Relaxed structures from a DFT study of cyclo[CHCHCHCHCHCHCHCH] adsorbed on Cu(111)

They can include metastable forms and reference structures, such as a clean host or a free molecule. Learned potentials proposed many of the starting structures, and made any amorphous part.

A slab (C8Cu64H8), relaxed in rev-vdW-DF2 with the first 32 atoms held:
80
Lattice="10.2041 0 0 -5.102 8.837 0 0 0 22.5" pbc="T T F"
Cu 1.276 0.736 6
Cu 3.826 0.736 6
Cu 6.378 0.736 6
Cu 8.929 0.736 6
Cu 0 2.946 6
Cu 2.551 2.946 6
Cu 5.102 2.946 6
Cu 7.653 2.946 6
Cu -1.276 5.155 6
Cu 1.275 5.155 6
Cu 3.826 5.155 6
Cu 6.378 5.155 6
Cu -2.551 7.364 6
Cu 0 7.364 6
Cu 2.551 7.364 6
Cu 5.102 7.364 6
Cu 0 0 8.083
Cu 2.551 0 8.083
Cu 5.102 0 8.083
Cu 7.653 0 8.083
Cu -1.276 2.209 8.083
Cu 1.275 2.209 8.083
Cu 3.826 2.209 8.083
Cu 6.378 2.209 8.083
Cu -2.551 4.418 8.083
Cu 0 4.418 8.083
Cu 2.551 4.418 8.083
Cu 5.102 4.418 8.083
Cu -3.827 6.628 8.083
Cu -1.276 6.628 8.083
Cu 1.276 6.628 8.083
Cu 3.826 6.628 8.083
Cu 2.523 1.489 10.121
Cu -1.299 3.692 10.131
Cu 3.792 3.687 10.125
Cu 6.353 3.693 10.131
Cu -2.571 5.907 10.132
Cu 5.073 5.907 10.131
Cu -3.848 8.129 10.122
Cu 3.793 8.119 10.148
Cu -0.051 1.483 10.154
Cu 5.1 1.471 10.161
Cu 7.607 1.465 10.182
Cu 1.241 3.722 10.159
Cu -0.016 5.925 10.185
Cu 2.514 5.91 10.157
Cu -1.277 8.104 10.155
Cu 1.255 8.107 10.275
Cu 1.239 0.769 12.19
Cu 3.75 0.782 12.163
Cu -0.043 2.965 12.187
Cu 2.505 2.954 12.187
Cu 5.062 2.989 12.17
Cu 7.615 2.992 12.178
Cu 3.829 5.122 12.163
Cu -1.342 5.151 12.179
Cu 6.35 5.168 12.203
Cu 2.642 7.323 12.239
Cu -2.617 7.378 12.165
Cu 5.133 7.38 12.156
Cu 6.309 0.797 12.342
Cu 8.895 0.768 12.256
Cu 1.239 5.165 12.28
Cu -0.107 7.378 12.325
C 8.103 0.152 14.448
C 1.346 5.924 14.449
C 2.695 6.364 14.383
C 3.371 7.62 14.377
C 5.505 0.403 14.499
C 6.851 0.829 14.518
H 3.405 5.531 14.483
C 0.101 6.616 14.493
H 4.459 7.486 14.466
C -0.279 7.977 14.479
H 8.958 0.811 14.647
H -1.355 8.103 14.645
H 4.807 1.23 14.673
H 6.96 1.899 14.723
H 1.256 4.857 14.686
H -0.746 5.943 14.667
